Relaxed surfaces of TiSbZn2Mo2Mn2Ru4 (I4/mmm)

Miller indices refer to the conventional cell with roughly a = 4.3 Å, c = 18.3 Å. A slab's termination, or an adsorbate's site, needn't be the most stable one. Unless it was free, the lattice is the bulk crystal's, which may come from another functional.

A (001) slab (4 Mn, 4 Mo, 8 Ru, 2 Sb, 2 Ti and 4 Zn atoms, net moment 2.2 μB), relaxed in r2SCAN with the first 12 atoms held:
24
Lattice="4.3408 0 0 0 4.3408 0 0 0 31.4275" pbc="T T F"
Mo 0 0 11.789
Zn 2.17 2.17 11.819
Ru 2.17 0 13.345
Ru 0 2.17 13.345
Sb 0 0 14.924
Ti 2.17 2.17 14.924
Ru 2.17 0 16.503
Ru 0 2.17 16.503
Zn 2.17 2.17 18.03
Mo 0 0 18.059
Mn 2.17 0 19.501
Mn 0 2.17 19.501
Ru 2.17 0 7.544
Ru 0 2.17 7.544
Mo 2.17 2.17 8.68
Zn 0 0 8.902
Mn 2.17 0 10.35
Mn 0 2.17 10.35
Zn 0 0 20.94
Mo 2.17 2.17 20.956
Ru 2.17 0 22.529
Ru 0 2.17 22.529
Ti 0 0 23.864
Sb 2.17 2.17 24.298

A (001) slab (8 Mn, 8 Mo, 16 Ru, 4 Sb, 4 Ti and 8 Zn atoms), relaxed in r2SCAN:
48
Lattice="6.1388 0 0 0 6.1388 0 0 0 33.0064" pbc="T T F"
Sb 0 0 7.204
Ti 3.069 0 7.694
Ru 1.541 1.52 9.003
Ru 4.598 1.52 9.003
Ru 1.541 4.619 9.003
Ru 4.598 4.619 9.003
Mo 0 0 10.287
Mo 3.069 3.069 10.301
Zn 3.069 0 10.507
Zn 0 3.069 10.471
Mn 1.52 1.541 11.927
Mn 4.618 1.541 11.927
Mn 1.52 4.597 11.927
Mn 4.618 4.597 11.927
Zn 0 0 13.392
Mo 3.069 0 13.358
Mo 0 3.069 13.372
Zn 3.069 3.069 13.385
Ru 1.538 1.533 14.921
Ru 4.601 1.533 14.921
Ru 1.538 4.606 14.921
Ru 4.601 4.606 14.921
Ti 0 0 16.5
Sb 3.069 0 16.505
Sb 0 3.069 16.5
Ti 3.069 3.069 16.506
Ru 1.531 1.537 18.084
Ru 4.608 1.537 18.084
Ru 1.531 4.602 18.084
Ru 4.608 4.602 18.084
Zn 0 0 19.62
Mo 3.069 0 19.633
Mo 0 3.069 19.647
Zn 3.069 3.069 19.613
Mn 1.549 1.528 21.078
Mn 4.59 1.528 21.078
Mn 1.549 4.611 21.078
Mn 4.59 4.611 21.078
Zn 3.069 0 22.534
Zn 0 3.069 22.498
Mo 0 0 22.704
Mo 3.069 3.069 22.718
Ru 1.528 1.55 24.002
Ru 4.61 1.55 24.002
Ru 1.528 4.589 24.002
Ru 4.61 4.589 24.002
Ti 0 3.069 25.311
Sb 3.069 3.069 25.801

A (100) slab (12 Mn, 12 Mo, 24 Ru, 6 Sb, 6 Ti and 12 Zn atoms), relaxed in r2SCAN:
72
Lattice="4.3408 0 0 0 18.3064 0 0 0 25.5519" pbc="T T F"
Sb 2.17 -0.001 7.024
Mn 0 4.559 7.299
Zn 2.17 6.075 7.281
Zn 2.17 12.231 7.28
Mn 0 13.746 7.299
Ti 2.17 9.154 7.398
Ru 0 1.565 7.487
Mo 2.17 3.049 7.486
Ru 0 7.536 7.475
Ru 0 10.771 7.475
Mo 2.17 15.256 7.486
Ru 0 16.741 7.488
Ti 0 0.001 9.49
Ru 2.17 1.547 9.512
Mn 2.17 4.569 9.487
Mo 0 6.033 9.467
Ru 2.17 7.576 9.528
Sb 0 9.153 9.523
Ru 2.17 10.73 9.529
Mo 0 12.273 9.468
Mn 2.17 13.737 9.488
Ru 2.17 16.759 9.513
Zn 0 3.123 9.557
Zn 0 15.183 9.557
Sb 2.17 0 11.732
Ru 0 1.585 11.717
Mo 2.17 3.11 11.652
Mn 0 4.584 11.715
Zn 2.17 6.029 11.672
Ru 0 7.54 11.681
Ti 2.17 9.152 11.669
Ru 0 10.766 11.681
Zn 2.17 12.278 11.673
Mn 0 13.722 11.715
Mo 2.17 15.197 11.653
Ru 0 16.722 11.717
Mn 2.17 4.569 13.837
Ru 2.17 7.568 13.835
Sb 0 9.153 13.82
Ru 2.17 10.738 13.835
Mn 2.17 13.737 13.837
Ti 0 0.001 13.883
Ru 2.17 1.613 13.871
Zn 0 3.124 13.879
Mo 0 6.043 13.9
Mo 0 12.263 13.899
Zn 0 15.182 13.879
Ru 2.17 16.694 13.871
Sb 2.17 0 16.029
Ru 0 1.577 16.024
Zn 2.17 6.03 15.995
Ru 0 7.606 16.04
Ru 0 10.701 16.039
Zn 2.17 12.277 15.995
Ru 0 16.73 16.023
Mo 2.17 3.121 16.085
Mn 0 4.585 16.065
Ti 2.17 9.152 16.062
Mn 0 13.722 16.064
Mo 2.17 15.186 16.084
Ru 2.17 1.617 18.077
Mo 0 6.104 18.066
Ru 2.17 7.588 18.064
Ru 2.17 10.719 18.064
Mo 0 12.203 18.065
Ru 2.17 16.689 18.077
Ti 0 0 18.154
Zn 0 3.078 18.271
Mn 2.17 4.594 18.253
Mn 2.17 13.714 18.252
Zn 0 15.229 18.272
Sb 0 9.154 18.528

A (101) slab (12 Mn, 12 Mo, 24 Ru, 6 Sb, 6 Ti and 12 Zn atoms, net moment 1.4 μB), relaxed in r2SCAN:
72
Lattice="4.3408 0 0 0 18.814 0 0 0 27.371" pbc="T T F"
Sb 2.17 18.364 7.31
Ru 2.17 10.768 7.771
Ru 0 1.129 7.951
Mo 2.17 2.469 8.12
Mo 0 11.825 8.305
Mn 2.17 13.48 8.281
Mn 0 4.001 8.367
Zn 2.17 5.463 8.682
Zn 0 14.891 8.769
Ru 0 6.842 9.196
Ru 2.17 16.334 9.159
Ti 0 17.792 9.346
Ti 2.17 8.403 9.427
Ru 2.17 0.601 9.845
Ru 0 9.911 9.758
Zn 2.17 11.477 10.232
Zn 0 2.086 10.285
Mn 2.17 3.489 10.49
Mn 0 12.893 10.59
Mo 0 4.912 10.803
Mo 2.17 14.318 10.801
Ru 2.17 6.365 11.228
Ru 0 15.751 11.251
Sb 0 7.892 11.586
Sb 2.17 17.317 11.573
Ru 0 0.026 11.935
Ru 2.17 9.413 11.895
Mo 0 10.95 12.237
Mo 2.17 1.55 12.271
Mn 2.17 12.383 12.638
Mn 0 2.969 12.673
Zn 2.17 4.38 12.967
Zn 0 13.794 13.023
Ru 0 5.842 13.321
Ru 2.17 15.255 13.31
Ti 2.17 7.396 13.685
Ti 0 16.819 13.686
Ru 0 8.96 14.061
Ru 2.17 18.373 14.05
Zn 2.17 10.421 14.348
Zn 0 1.021 14.404
Mn 2.17 2.432 14.698
Mn 0 11.832 14.733
Mo 0 3.852 15.1
Mo 2.17 13.265 15.134
Ru 2.17 5.375 15.436
Ru 0 14.802 15.476
Sb 0 6.898 15.798
Sb 2.17 16.323 15.785
Ru 2.17 8.464 16.12
Ru 0 17.85 16.143
Mo 2.17 0.489 16.568
Mo 0 9.897 16.57
Mn 2.17 11.322 16.781
Mn 0 1.912 16.881
Zn 2.17 3.315 17.085
Zn 0 12.738 17.139
Ru 0 4.8 17.526
Ru 2.17 14.304 17.613
Ti 0 15.812 17.944
Ti 2.17 6.423 18.025
Ru 0 7.882 18.212
Ru 2.17 17.373 18.175
Zn 2.17 9.324 18.602
Zn 0 18.752 18.689
Mn 2.17 1.4 19.004
Mn 0 10.735 19.09
Mo 2.17 12.39 19.066
Mo 0 2.932 19.251
Ru 2.17 4.272 19.42
Ru 0 13.447 19.6
Sb 0 5.851 20.061

A (102) slab (12 Mn, 12 Mo, 24 Ru, 6 Sb, 6 Ti and 12 Zn atoms, net moment 1.8 μB), relaxed in r2SCAN:
72
Lattice="4.3408 0 0 0 20.2607 0 0 0 27.0742" pbc="T T F"
Ru 0 2.823 7.521
Ru 0 12.558 7.725
Zn 2.17 13.897 7.951
Mo 2.17 3.721 8.224
Mn 0 15.242 8.496
Mn 0 5.298 8.649
Sb 0 9.966 8.551
Ti 0 0.309 8.747
Ru 2.17 1.546 9.289
Mo 2.17 16.442 9.33
Zn 2.17 6.52 9.363
Ru 2.17 11.545 9.403
Mo 0 12.876 9.941
Ru 0 17.813 9.889
Ru 0 7.775 10.049
Zn 0 2.941 10.087
Sb 2.17 19.248 10.183
Ti 2.17 9.238 10.497
Mn 2.17 14.282 10.614
Mn 2.17 4.192 10.739
Ru 0 0.48 11.172
Zn 0 15.528 11.214
Mo 0 5.521 11.333
Ru 0 10.64 11.281
Ru 2.17 16.946 11.814
Mo 2.17 1.857 11.902
Zn 2.17 12.015 11.921
Ru 2.17 6.831 11.996
Ti 0 18.376 12.46
Mn 0 3.22 12.614
Sb 0 8.288 12.604
Mn 0 13.316 12.627
Ru 2.17 19.779 13.065
Ru 2.17 9.715 13.233
Mo 2.17 14.664 13.176
Zn 2.17 4.566 13.289
Zn 0 0.914 13.785
Ru 0 16.026 13.841
Mo 0 11.077 13.898
Ru 0 5.962 14.009
Mn 2.17 12.425 14.447
Mn 2.17 2.26 14.46
Sb 2.17 17.453 14.47
Ti 2.17 7.365 14.614
Ru 0 18.91 15.078
Mo 0 3.623 15.172
Zn 0 13.727 15.153
Ru 0 8.795 15.26
Mo 2.17 20.22 15.741
Ru 2.17 15.101 15.793
Ru 2.17 5 15.903
Zn 2.17 10.213 15.86
Mn 0 1.288 16.335
Mn 0 11.459 16.46
Ti 0 16.503 16.577
Sb 0 6.493 16.891
Zn 2.17 2.539 16.987
Ru 2.17 17.966 17.025
Mo 2.17 12.865 17.133
Ru 2.17 7.928 17.185
Mo 0 9.299 17.744
Ru 0 14.196 17.671
Zn 0 19.221 17.712
Ru 0 3.934 17.786
Ti 2.17 5.171 18.327
Mn 2.17 0.183 18.425
Sb 2.17 15.775 18.523
Mn 2.17 10.499 18.578
Mo 0 1.759 18.85
Zn 0 11.844 19.123
Ru 2.17 13.183 19.349
Ru 2.17 2.658 19.553
